Relaxed structures from a DFT study of O on C's site at the Si core of the 30° Shockley partial in SiC (F-43m)

They can include metastable forms and reference structures, such as a clean host or a free molecule. Learned potentials proposed many of the starting structures, and made any amorphous part.

The defect in the dipole's cell (C287OSi288, charge +2), relaxed in r2SCAN:
576
Lattice="16.4965 -15.1155 0.7512 15.6266 15.1155 -0.6638 0 0 12.3218" pbc="T T T"
C 9.609 7.225 -0.274
Si 20.341 5.348 -0.164
C 20.324 7.225 -0.171
Si 11.404 7.846 -0.195
Si 22.093 7.862 -0.225
C 11.42 9.759 -0.178
C 16.857 2.196 -0.054
Si 13.275 2.822 -0.091
Si 18.618 2.831 -0.077
C 13.225 4.709 -0.143
C 18.575 4.713 -0.123
Si 15.006 5.334 -0.122
C 14.988 7.223 -0.135
Si 16.769 7.848 -0.129
C 16.771 9.736 -0.106
Si 13.223 10.372 -0.116
Si 18.551 10.36 -0.123
C 18.568 12.246 -0.072
C 13.255 12.269 -0.053
Si 11.67 0.298 0.041
Si 16.938 0.311 0.033
Si 15.068 12.898 -0.025
C 9.976 -0.364 0.116
Si 9.99 -2.252 0.23
Si 20.633 -2.19 0.183
C 22.521 -5.338 0.318
C 24.32 -2.767 0.334
Si 8.254 -4.814 0.368
Si 24.309 -4.696 0.393
C 8.274 -2.995 0.361
C 6.464 -5.392 0.454
Si 4.708 -2.236 0.548
Si 26.129 -2.169 0.643
C 4.734 -0.339 0.658
Si 3.05 0.318 0.744
C 31.673 -0.32 0.836
C 26.287 -0.273 0.911
Si 29.932 0.33 0.901
C 3.237 2.209 0.915
Si 5.061 2.817 0.975
C 5.099 4.711 1.059
Si 26.519 2.922 1.157
C 26.547 4.779 1.176
Si 6.905 5.312 1.19
Si 8.707 7.863 1.24
C 7.369 -0.503 1.26
C 8.787 2.143 1.317
C 24.755 2.357 1.265
C 10.527 4.699 1.327
Si 22.994 5.394 1.293
C 22.986 7.257 1.298
Si 10.568 2.805 1.384
Si 21.271 2.848 1.407
C 15.906 4.71 1.426
C 21.239 4.728 1.367
Si 12.315 5.33 1.378
Si 17.679 5.339 1.417
C 12.304 7.228 1.358
C 17.659 7.222 1.407
Si 14.094 7.85 1.401
Si 19.434 7.85 1.38
C 14.103 9.745 1.424
C 19.431 9.73 1.399
Si 15.894 10.368 1.443
C 23.095 -0.311 1.501
C 14.184 2.194 1.473
C 19.521 2.204 1.468
Si 15.954 2.824 1.474
C 15.928 12.26 1.503
Si 17.721 12.893 1.494
C 12.528 -0.326 1.62
C 17.852 -0.319 1.584
Si 9.003 0.266 1.572
Si 14.283 0.308 1.583
Si 19.603 0.321 1.555
Si 24.719 0.544 1.6
C 14.402 -12.896 1.695
Si 16.193 -12.266 1.674
C 16.234 -10.379 1.733
Si 18.022 -9.754 1.744
Si 16.222 -4.718 1.739
C 16.177 -2.833 1.689
Si 12.612 -2.21 1.707
Si 17.944 -2.203 1.685
Si 12.695 -9.724 1.785
C 12.694 -7.851 1.799
C 18.034 -7.864 1.766
Si 14.469 -7.226 1.767
Si 19.821 -7.241 1.801
C 14.449 -5.345 1.754
C 19.813 -5.348 1.781
Si 10.89 -4.732 1.818
Si 21.596 -4.717 1.831
C 10.857 -2.852 1.782
C 21.56 -2.825 1.765
Si 7.36 -2.304 1.842
Si 23.329 -2.163 1.791
C 23.417 -7.889 1.918
Si 9.137 -7.242 1.9
C 9.126 -5.378 1.911
C 25.22 -5.334 1.961
Si 5.577 -4.764 2.01
C 5.589 -2.893 2.038
Si 27.02 -4.727 2.105
Si 5.798 0.271 2.114
C 27.059 -2.824 2.167
Si 28.881 -2.213 2.254
C 2.185 -0.327 2.275
Si 0.443 0.318 2.326
C 29.023 -0.317 2.409
Si 27.299 0.34 2.51
C 5.989 2.151 2.506
C 27.379 2.232 2.65
Si 25.661 5.397 2.74
Si 7.818 2.739 2.781
Si 23.888 2.958 2.836
C 7.814 4.661 2.766
C 23.88 4.804 2.821
Si 9.608 5.313 2.84
C 9.609 7.225 2.805
C 22.168 2.224 2.946
C 13.221 4.706 2.936
Si 20.344 5.35 2.916
C 14.987 7.224 2.944
C 20.326 7.229 2.909
Si 11.403 7.849 2.885
Si 22.096 7.869 2.855
C 11.419 9.753 2.902
Si 22.22 0.335 3.05
C 11.485 2.182 2.966
C 16.861 2.197 3.026
Si 13.268 2.816 2.99
Si 18.62 2.831 3.003
C 18.578 4.714 2.957
Si 15.004 5.334 2.958
Si 16.771 7.85 2.951
C 16.776 9.74 2.973
Si 13.217 10.37 2.967
Si 18.56 10.366 2.956
C 13.255 12.266 3.037
C 18.597 12.258 3.006
C 15.197 -0.321 3.129
C 20.491 -0.312 3.123
Si 11.587 0.3 3.134
Si 16.949 0.312 3.112
Si 15.059 12.897 3.059
C 17.059 -12.904 3.202
Si 18.86 -12.275 3.214
C 13.515 -2.84 3.246
C 18.857 -2.834 3.25
Si 15.274 -2.205 3.217
C 9.793 -0.344 3.216
Si 13.534 -12.255 3.257
C 13.569 -10.372 3.306
C 18.907 -10.385 3.285
Si 20.704 -9.766 3.339
Si 15.352 -9.744 3.283
C 15.357 -7.859 3.303
Si 17.138 -7.234 3.303
C 11.788 -5.355 3.343
C 17.123 -5.347 3.288
Si 13.555 -4.721 3.295
Si 18.902 -4.721 3.304
Si 9.946 -2.22 3.315
Si 20.627 -2.196 3.265
C 10.034 -7.861 3.414
C 20.723 -7.868 3.355
Si 11.805 -7.229 3.353
Si 22.516 -7.246 3.431
C 22.523 -5.333 3.397
C 24.332 -2.753 3.407
C 6.457 -5.375 3.536
Si 8.219 -4.734 3.455
Si 24.314 -4.686 3.464
C 8.18 -2.818 3.453
Si 4.768 -2.244 3.623
Si 26.174 -2.189 3.718
C 4.944 -0.351 3.715
Si 3.146 0.302 3.807
C 31.652 -0.322 3.927
C 26.418 -0.32 4.045
Si 29.913 0.324 3.984
Si 24.773 0.532 3.961
C 3.259 2.196 3.989
Si 5.075 2.806 4.048
C 5.105 4.705 4.131
Si 26.537 2.911 4.228
C 24.784 2.342 4.349
C 26.554 4.773 4.256
Si 6.907 5.311 4.266
Si 8.707 7.862 4.317
C 8.752 2.124 4.416
C 10.519 4.688 4.409
C 21.238 4.728 4.45
Si 22.994 5.393 4.38
C 12.303 7.219 4.437
C 22.985 7.256 4.38
C 14.186 2.194 4.55
C 19.517 2.204 4.55
Si 10.554 2.79 4.471
Si 21.268 2.849 4.489
C 15.906 4.71 4.506
Si 12.312 5.322 4.458
Si 17.679 5.338 4.497
C 17.658 7.221 4.487
Si 14.094 7.846 4.48
Si 19.433 7.848 4.461
C 14.104 9.741 4.504
C 19.428 9.727 4.483
Si 15.895 10.367 4.522
C 23.204 -0.274 4.604
Si 14.287 0.308 4.645
Si 19.592 0.32 4.645
Si 15.955 2.824 4.553
C 15.931 12.259 4.58
Si 17.724 12.894 4.567
C 12.536 -0.329 4.668
C 17.844 -0.319 4.672
C 14.394 -12.9 4.776
Si 16.184 -12.267 4.754
C 16.23 -10.38 4.813
Si 18.019 -9.751 4.824
C 18.034 -7.862 4.846
Si 14.469 -7.227 4.849
C 14.449 -5.346 4.837
Si 16.221 -4.719 4.821
C 10.858 -2.858 4.837
C 16.175 -2.834 4.772
C 21.576 -2.812 4.843
Si 12.612 -2.213 4.774
Si 17.941 -2.204 4.767
Si 8.93 0.258 4.823
Si 12.697 -9.727 4.864
C 12.695 -7.852 4.882
Si 19.822 -7.238 4.881
C 19.817 -5.344 4.862
Si 10.89 -4.735 4.885
Si 21.602 -4.71 4.907
Si 23.357 -2.143 4.863
C 23.417 -7.891 4.997
Si 9.137 -7.245 4.962
C 9.127 -5.382 4.957
C 25.219 -5.335 5.04
Si 5.574 -4.769 5.102
Si 7.337 -2.298 5.103
Si 27.021 -4.737 5.183
C 5.576 -2.902 5.15
C 27.061 -2.838 5.268
Si 28.88 -2.213 5.341
C 2.197 -0.325 5.322
Si 0.45 0.316 5.383
Si 5.72 0.288 5.367
C 29.008 -0.317 5.517
Si 27.267 0.341 5.592
C 5.956 2.175 5.604
C 7.34 -0.491 5.682
C 27.379 2.229 5.737
C 7.808 4.667 5.848
Si 25.658 5.394 5.815
Si 7.798 2.752 5.872
Si 23.897 2.905 5.902
C 23.886 4.773 5.899
Si 9.605 5.31 5.92
C 9.609 7.221 5.883
Si 22.093 7.861 5.936
C 11.502 2.183 6.044
C 22.167 2.225 6.024
C 13.225 4.708 6.016
C 18.575 4.713 6.039
Si 15.005 5.334 6.038
Si 20.341 5.348 5.997
C 14.987 7.223 6.025
C 20.323 7.224 5.99
Si 11.406 7.835 5.963
Si 16.769 7.848 6.031
C 11.427 9.737 5.976
Si 13.225 10.363 6.046
Si 18.55 10.36 6.037
Si 22.264 0.349 6.11
C 16.858 2.196 6.108
Si 13.274 2.821 6.069
Si 18.619 2.831 6.084
C 16.771 9.736 6.055
C 18.567 12.245 6.089
C 13.262 12.261 6.12
Si 15.071 12.895 6.14
C 15.18 -0.32 6.213
C 20.517 -0.306 6.191
Si 11.67 0.297 6.202
Si 16.939 0.311 6.194
C 17.061 -12.906 6.277
Si 13.532 -12.259 6.338
Si 18.863 -12.277 6.288
C 13.504 -2.836 6.328
C 18.861 -2.832 6.328
Si 15.268 -2.205 6.298
Si 20.63 -2.191 6.337
C 9.976 -0.364 6.276
C 13.57 -10.375 6.388
C 18.907 -10.386 6.359
Si 20.705 -9.772 6.415
Si 15.351 -9.746 6.363
C 15.358 -7.861 6.384
C 20.723 -7.872 6.434
Si 11.8 -7.227 6.432
Si 17.139 -7.234 6.383
C 11.779 -5.35 6.424
C 17.125 -5.347 6.369
Si 13.549 -4.719 6.376
Si 18.903 -4.72 6.383
Si 9.99 -2.253 6.391
C 10.026 -7.852 6.494
Si 22.515 -7.251 6.509
C 22.521 -5.337 6.477
Si 8.254 -4.814 6.529
Si 24.309 -4.696 6.539
C 8.274 -2.995 6.522
C 24.323 -2.764 6.489
C 6.464 -5.393 6.615
Si 4.707 -2.236 6.708
Si 26.141 -2.191 6.782
C 4.734 -0.34 6.819
Si 3.049 0.317 6.905
C 31.675 -0.324 7.01
C 26.329 -0.303 7.136
Si 29.932 0.322 7.051
C 3.236 2.208 7.075
Si 5.06 2.816 7.136
C 5.098 4.709 7.219
Si 26.523 2.908 7.294
C 26.549 4.767 7.335
Si 6.904 5.307 7.35
C 7.368 -0.503 7.42
C 24.761 2.331 7.432
Si 8.706 7.846 7.396
C 8.786 2.142 7.478
Si 10.567 2.803 7.545
C 10.526 4.697 7.488
C 21.24 4.728 7.53
Si 12.316 5.325 7.54
Si 22.995 5.391 7.451
C 12.305 7.22 7.521
C 22.986 7.254 7.46
Si 19.434 7.85 7.541
C 14.183 2.194 7.633
C 19.522 2.203 7.631
Si 15.953 2.824 7.635
Si 21.271 2.849 7.565
C 15.905 4.71 7.587
Si 17.679 5.338 7.578
C 17.659 7.222 7.567
Si 14.095 7.844 7.562
C 14.105 9.74 7.588
C 19.431 9.729 7.56
Si 15.897 10.365 7.605
C 17.855 -0.319 7.749
C 23.116 -0.304 7.673
Si 9.002 0.265 7.732
Si 14.282 0.308 7.744
Si 19.606 0.321 7.716
C 15.932 12.258 7.667
Si 17.724 12.892 7.656
Si 16.191 -12.269 7.834
Si 17.945 -2.203 7.846
C 12.528 -0.326 7.781
Si 24.758 0.514 7.765
C 14.399 -12.904 7.858
C 16.232 -10.382 7.894
Si 18.021 -9.755 7.904
Si 12.696 -9.729 7.941
C 18.033 -7.865 7.927
Si 14.468 -7.228 7.927
C 14.449 -5.346 7.915
C 19.813 -5.349 7.942
Si 16.222 -4.718 7.9
C 10.857 -2.853 7.942
C 16.178 -2.834 7.85
C 21.561 -2.826 7.924
Si 12.611 -2.21 7.868
Si 23.321 -2.163 7.924
C 12.693 -7.855 7.96
Si 19.82 -7.242 7.961
Si 10.889 -4.732 7.978
Si 21.593 -4.719 7.984
Si 7.36 -2.304 8.002
C 23.414 -7.894 8.079
Si 9.137 -7.243 8.059
C 9.126 -5.379 8.072
C 25.217 -5.347 8.119
Si 5.577 -4.764 8.17
C 5.589 -2.893 8.198
Si 27.029 -4.788 8.25
C 27.067 -2.858 8.317
Si 5.798 0.271 8.275
Si 28.896 -2.23 8.42
C 2.187 -0.328 8.438
Si 0.446 0.317 8.489
C 29.008 -0.33 8.599
Si 27.339 0.381 8.599
C 5.989 2.15 8.666
C 27.378 2.228 8.816
Si 7.818 2.737 8.942
C 7.814 4.659 8.927
Si 25.664 5.397 8.895
Si 23.889 2.96 8.988
C 23.884 4.8 8.983
Si 9.608 5.307 9.001
C 9.608 7.22 8.966
Si 11.406 7.834 9.049
Si 22.095 7.869 9.015
C 11.485 2.181 9.127
C 22.173 2.225 9.11
C 13.221 4.705 9.098
C 18.577 4.714 9.118
Si 15.004 5.332 9.119
Si 20.343 5.351 9.077
C 14.988 7.222 9.107
C 20.325 7.229 9.07
Si 16.771 7.849 9.112
C 11.42 9.742 9.065
C 16.777 9.739 9.135
Si 13.224 10.361 9.13
Si 18.561 10.365 9.117
Si 22.225 0.339 9.206
C 16.86 2.197 9.187
Si 13.268 2.815 9.152
Si 18.62 2.832 9.163
C 13.257 12.262 9.201
C 18.6 12.257 9.168
Si 15.066 12.895 9.221
C 15.197 -0.321 9.29
C 20.503 -0.313 9.292
Si 11.587 0.299 9.295
Si 16.948 0.312 9.273
C 17.059 -12.904 9.364
Si 13.545 -12.251 9.417
Si 18.86 -12.276 9.375
C 18.906 -10.385 9.445
Si 15.353 -9.744 9.443
C 17.124 -5.346 9.449
C 13.515 -2.84 9.407
C 18.861 -2.833 9.411
Si 15.274 -2.205 9.378
Si 20.631 -2.198 9.427
C 9.792 -0.344 9.377
C 13.568 -10.372 9.467
Si 20.703 -9.769 9.5
C 15.357 -7.859 9.464
C 20.72 -7.869 9.516
Si 11.805 -7.229 9.512
Si 17.139 -7.233 9.463
C 11.788 -5.356 9.503
Si 13.555 -4.72 9.455
Si 18.903 -4.721 9.465
Si 9.946 -2.22 9.475
C 10.035 -7.863 9.573
Si 22.513 -7.258 9.592
C 22.513 -5.34 9.558
Si 8.219 -4.734 9.615
Si 24.301 -4.743 9.624
C 8.18 -2.818 9.614
C 24.313 -2.767 9.566
C 6.457 -5.374 9.696
Si 26.126 -2.511 9.825
Si 4.77 -2.244 9.784
C 4.946 -0.351 9.876
Si 3.149 0.302 9.968
C 31.65 -0.323 10.091
Si 24.777 0.559 10.125
C 3.261 2.196 10.149
Si 29.92 0.335 10.151
Si 5.075 2.805 10.209
O 26.47 -0.098 10.284
C 5.105 4.705 10.292
Si 26.542 2.931 10.391
C 26.555 4.78 10.416
Si 6.907 5.308 10.428
C 24.794 2.338 10.517
Si 22.992 5.397 10.54
C 22.985 7.258 10.538
Si 8.707 7.85 10.482
C 8.752 2.124 10.578
Si 10.554 2.789 10.633
C 10.519 4.689 10.571
C 21.238 4.729 10.609
Si 12.312 5.321 10.622
C 12.303 7.219 10.603
C 17.659 7.221 10.648
Si 14.095 7.844 10.643
Si 19.433 7.848 10.622
C 19.429 9.727 10.644
C 14.186 2.194 10.711
C 19.517 2.204 10.709
Si 15.954 2.824 10.714
Si 21.266 2.851 10.652
C 15.906 4.709 10.667
Si 17.679 5.338 10.658
C 14.105 9.739 10.667
Si 15.897 10.365 10.684
C 15.933 12.258 10.741
Si 17.726 12.894 10.728
C 12.535 -0.329 10.828
C 17.845 -0.319 10.831
C 23.252 -0.282 10.778
Si 14.286 0.308 10.806
Si 19.592 0.322 10.809
C 14.396 -12.894 10.939
Si 16.191 -12.263 10.916
C 16.176 -2.834 10.933
Si 12.612 -2.213 10.935
Si 17.942 -2.203 10.929
C 16.231 -10.377 10.975
Si 12.701 -9.721 11.025
Si 18.021 -9.75 10.985
C 18.034 -7.86 11.007
C 12.695 -7.849 11.043
Si 14.47 -7.225 11.01
Si 19.822 -7.238 11.044
C 14.45 -5.344 10.997
C 19.818 -5.342 11.023
Si 10.891 -4.735 11.045
Si 16.222 -4.718 10.982
C 10.858 -2.857 10.997
C 21.583 -2.811 11.005
Si 8.93 0.258 10.984
Si 9.137 -7.244 11.121
C 9.127 -5.381 11.117
Si 21.601 -4.712 11.076
Si 23.361 -2.155 11.055
C 23.416 -7.893 11.158
C 25.215 -5.34 11.204
Si 5.574 -4.769 11.263
Si 27.021 -4.761 11.348
C 5.577 -2.902 11.311
Si 7.338 -2.297 11.264
C 27.038 -2.795 11.403
Si 28.881 -2.205 11.493
C 2.199 -0.325 11.482
Si 0.455 0.319 11.543
Si 5.722 0.288 11.529
C 28.975 -0.306 11.657
C 7.341 -0.491 11.844
Si 27.296 0.422 11.841
C 5.957 2.175 11.765
C 27.385 2.265 11.905
Si 7.799 2.753 12.033
C 7.809 4.669 12.009
Si 25.656 5.401 11.98
Si 23.891 2.918 12.07
C 23.884 4.781 12.055
Si 9.606 5.312 12.083
C 11.502 2.183 12.206
C 22.167 2.224 12.181
C 20.516 -0.305 12.345
Si 22.265 0.347 12.281
C 17.063 -12.904 12.438
Si 18.865 -12.276 12.449
C 15.179 -0.32 12.373
Si 13.547 -12.239 12.504
C 13.573 -10.364 12.549
C 18.908 -10.385 12.52
Si 15.355 -9.74 12.526
C 15.36 -7.857 12.545
Si 17.14 -7.232 12.545
C 17.126 -5.345 12.53
Si 13.55 -4.717 12.537
Si 18.904 -4.719 12.547
C 13.504 -2.835 12.488
C 18.863 -2.831 12.489
Si 15.268 -2.204 12.459
Si 20.706 -9.771 12.577
C 20.723 -7.871 12.595
Si 11.801 -7.224 12.594
C 11.779 -5.348 12.585
C 10.026 -7.848 12.654
Si 22.515 -7.251 12.673
